Relaxed crystal structures

MgAl2SnN4 (Pc), relaxed in r2SCAN+rVV10:
{"group": "Pn", "cell": {"a": 6.514, "b": 5.621, "c": 5.216, "beta": 89.87}, "sites": [["Al", "2a", 0.125, 0.8281, 0], ["Al", "2a", 0.3741, 0.3277, 0.0008], ["Mg", "2a", 0.624, 0.8395, 0.9936], ["Sn", "2a", 0.8763, 0.3383, 0.9989], ["N", "2a", 0.1109, 0.814, 0.3614], ["N", "2a", 0.391, 0.3195, 0.3622], ["N", "2a", 0.6393, 0.8489, 0.3978], ["N", "2a", 0.8585, 0.3482, 0.3973]]}

(NH4)3CsSn4Cl12 (I23), relaxed in r2SCAN+rVV10:
{"group": "I23", "cell": {"a": 10.976}, "sites": [["Cs", "2a", 0, 0, 0], ["N", "6b", 0.5, 0, 0], ["H", "24f", 0.4455, 0.0554, 0.0521], ["Sn", "8c", 0.2641, 0.2641, 0.2641], ["Cl", "24f", 0.3017, 0.2109, 0.0376]]}

(NH4)3RbSn4Cl12 (P1), relaxed in r2SCAN+rVV10:
{"group": "P1", "cell": {"a": 8.117, "b": 10.094, "c": 7.79, "alpha": 89.68, "beta": 89.12, "gamma": 89.8}, "sites": [["Rb", "1a", 0.5451, 0.2574, 0.4751], ["N", "1a", 0.05, 0.2403, 1.0055], ["N", "1a", 0.4745, 0.7533, 0.5263], ["N", "1a", 0.9638, 0.7364, -0.0123], ["H", "1a", 0.1155, 0.1646, 0.9498], ["H", "1a", 0.0895, 0.2525, 0.1297], ["H", "1a", 0.0691, 0.3244, 0.9324], ["H", "1a", -0.0739, 0.2192, 1.009], ["H", "1a", 0.4131, 0.6784, 0.4666], ["H", "1a", 0.4283, 0.7629, 0.6498], ["H", "1a", 0.5982, 0.732, 0.5325], ["H", "1a", 0.4581, 0.8383, 0.4546], ["H", "1a", 0.8923, 0.6644, 0.0448], ["H", "1a", 0.9266, 0.75, 0.8627], ["H", "1a", 0.0859, 0.7094, -0.014], ["H", "1a", -0.0496, 0.8218, 0.0587], ["Sn", "1a", 0.0775, 0.0082, 0.4972], ["Sn", "1a", 0.5851, 0.0023, -0.012], ["Sn", "1a", 0.9471, 0.5072, 0.497], ["Sn", "1a", 0.439, 0.5022, 0.006], ["Cl", "1a", 0.6518, 0.2445, 0.0676], ["Cl", "1a", -0.1262, 0.7532, 0.585], ["Cl", "1a", 0.3662, 0.7473, 0.9283], ["Cl", "1a", 1.147, 0.2539, 0.4043], ["Cl", "1a", 0.3544, 0.0947, 0.7988], ["Cl", "1a", 0.4075, 0.9951, 0.2607], ["Cl", "1a", 0.6641, 0.5911, 0.2024], ["Cl", "1a", 0.6212, 0.498, 0.7411], ["Cl", "1a", 0.9045, 0.9912, 0.2288], ["Cl", "1a", 0.8465, 0.1091, 0.6789], ["Cl", "1a", 0.1252, 0.4918, 0.761], ["Cl", "1a", 0.1784, 0.6079, 0.3152]]}

RbSnCl3 (P21), relaxed in r2SCAN+rVV10:
{"group": "P2_1", "cell": {"a": 8.038, "b": 8.898, "c": 8.333, "beta": 90.64}, "sites": [["Rb", "2a", 0.0289, 0, 0.0586], ["Rb", "2a", 0.4535, 0.252, 0.5379], ["Sn", "2a", 0.0034, 0.5944, 0.418], ["Sn", "2a", 0.4987, 0.0801, 0.0358], ["Cl", "2a", 0.082, 0.3385, 0.3004], ["Cl", "2a", 0.2136, 0.9685, 0.4033], ["Cl", "2a", 0.2343, 0.5587, 0.6201], ["Cl", "2a", 0.2692, 0.6871, 0.1279], ["Cl", "2a", 0.2901, 0.2754, 0.9126], ["Cl", "2a", 0.4037, 0.9225, 0.7982]]}

(NH4)3CsSn4Cl12 (P1), relaxed in r2SCAN+rVV10:
{"group": "P1", "cell": {"a": 8.387, "b": 11.126, "c": 6.986, "alpha": 91.34, "beta": 91.24, "gamma": 90.73}, "sites": [["Cs", "1a", 0.564, 0.2551, 0.5751], ["N", "1a", 0.0763, 0.2543, 0.985], ["N", "1a", 0.4123, 0.7558, 0.5068], ["N", "1a", 0.9559, 0.7496, 0.0098], ["H", "1a", 0.1988, 0.25, 0.9862], ["H", "1a", 0.0386, 0.2532, 0.1244], ["H", "1a", 0.0379, 0.3316, 0.9215], ["H", "1a", 0.0274, 0.1804, 0.9127], ["H", "1a", 0.2896, 0.7533, 0.5056], ["H", "1a", 0.4547, 0.7537, 0.646], ["H", "1a", 0.4547, 0.6817, 0.4342], ["H", "1a", 0.4534, 0.8328, 0.4443], ["H", "1a", 0.837, 0.7474, 0.0406], ["H", "1a", 0.967, 0.7455, 0.8627], ["H", "1a", 0.0147, 0.6775, 0.0656], ["H", "1a", 0.011, 0.8273, 0.0609], ["Sn", "1a", -0.0118, 0.0049, 0.4928], ["Sn", "1a", 0.487, 0.001, 0.0082], ["Sn", "1a", -0.0011, 0.4992, 0.4908], ["Sn", "1a", 0.5, 0.5094, 0.01], ["Cl", "1a", 0.4539, 0.2339, 0.0886], ["Cl", "1a", 0.0267, 0.7373, 0.5631], ["Cl", "1a", 0.5589, 0.7364, 0.9461], ["Cl", "1a", 0.9598, 0.2373, 0.4266], ["Cl", "1a", 0.2543, 0.0496, 0.6657], ["Cl", "1a", 0.2228, 0.948, 0.1614], ["Cl", "1a", 0.6328, 0.5383, 0.3427], ["Cl", "1a", 0.8589, 0.4726, 0.8146], ["Cl", "1a", 0.6244, 0.9751, 0.3374], ["Cl", "1a", 0.8494, 0.0351, 0.8182], ["Cl", "1a", 0.2638, 0.463, 0.6616], ["Cl", "1a", 0.2337, 0.5623, 0.1599]]}

RbSn2CN3H6Br6 (R3), relaxed in r2SCAN+rVV10:
{"group": "R3", "cell": {"a": 8.692, "c": 19.225}, "sites": [["Rb", "3a", 0, 0, 0.0327], ["C", "3a", 0, 0, 0.4945], ["N", "9b", 0.018, 0.8569, 0.4928], ["H", "9b", 0.1373, 0.8707, 0.5049], ["H", "9b", -0.0902, 0.7359, 0.5], ["Sn", "3a", 0, 0, 0.2712], ["Sn", "3a", 0, 0, 0.7424], ["Br", "9b", 0.4206, 0.3573, -0.0008], ["Br", "9b", 0.5706, 0.5257, 0.5185]]}

CsSn2CN3H6Br6 (R3), relaxed in r2SCAN+rVV10:
{"group": "R3", "cell": {"a": 8.715, "c": 19.282}, "sites": [["Cs", "3a", 0, 0, 0.0095], ["C", "3a", 0, 0, 0.4957], ["N", "9b", 0.0172, 0.857, 0.4944], ["H", "9b", 0.1376, 0.8704, 0.5025], ["H", "9b", -0.0904, 0.7357, 0.5], ["Sn", "3a", 0, 0, 0.2645], ["Sn", "3a", 0, 0, 0.7424], ["Br", "9b", 0.4469, 0.3997, -0.0003], ["Br", "9b", 0.5639, 0.5237, 0.5123]]}

Rb6Sn2O3Br4 (P-3m1), relaxed in r2SCAN+rVV10:
{"group": "P-3m1", "cell": {"a": 5.976, "c": 14.231}, "sites": [["Rb", "1a", 0, 0, 0], ["Rb", "2d", "1/3", "2/3", 0.8269], ["Rb", "2d", "1/3", "2/3", 0.3415], ["Rb", "1b", 0, 0, 0.5], ["Sn", "2d", "1/3", "2/3", 0.0757], ["O", "3e", 0.5, 0, 0], ["Br", "2c", 0, 0, 0.2517], ["Br", "2d", "1/3", "2/3", 0.5813]]}

Rb4LiSn2VO7 (R3m), relaxed in r2SCAN+rVV10:
{"group": "R3m", "cell": {"a": 5.985, "c": 30.382}, "sites": [["Rb", "3a", 0, 0, 0], ["Rb", "3a", 0, 0, 0.7457], ["Rb", "3a", 0, 0, 0.4964], ["Rb", "3a", 0, 0, 0.2498], ["Li", "3a", 0, 0, 0.8407], ["Sn", "3a", 0, 0, 0.3653], ["Sn", "3a", 0, 0, 0.6278], ["V", "3a", 0, 0, 0.1431], ["O", "3a", 0, 0, 0.0879], ["O", "9b", 0.8438, 0.1562, 0.1632], ["O", "9b", 0.499, 0.501, -0.0047]]}

Rb3K3Sn2O3I4 (P-3m1), relaxed in r2SCAN+rVV10:
{"group": "P-3m1", "cell": {"a": 6.066, "c": 14.754}, "sites": [["Rb", "1a", 0, 0, 0], ["Rb", "2d", "1/3", "2/3", 0.8356], ["K", "2d", "1/3", "2/3", 0.3359], ["K", "1b", 0, 0, 0.5], ["Sn", "2d", "1/3", "2/3", 0.0724], ["O", "3e", 0.5, 0, 0], ["I", "2c", 0, 0, 0.2506], ["I", "2d", "1/3", "2/3", 0.581]]}

Li2MgSnS4 (Pc), relaxed in r2SCAN+rVV10:
{"group": "Pn", "cell": {"a": 8.01, "b": 6.847, "c": 6.424, "beta": 89.86}, "sites": [["Li", "2a", 0.125, 0.8305, 0], ["Li", "2a", 0.3774, 0.3399, -0.0025], ["Mg", "2a", 0.6293, 0.8304, 0], ["Sn", "2a", 0.8771, 0.3311, 0.0027], ["S", "2a", 0.131, 0.8311, 0.3783], ["S", "2a", 0.3789, 0.3394, 0.3773], ["S", "2a", 0.6244, 0.8316, 0.3822], ["S", "2a", 0.8751, 0.3249, 0.3766]]}
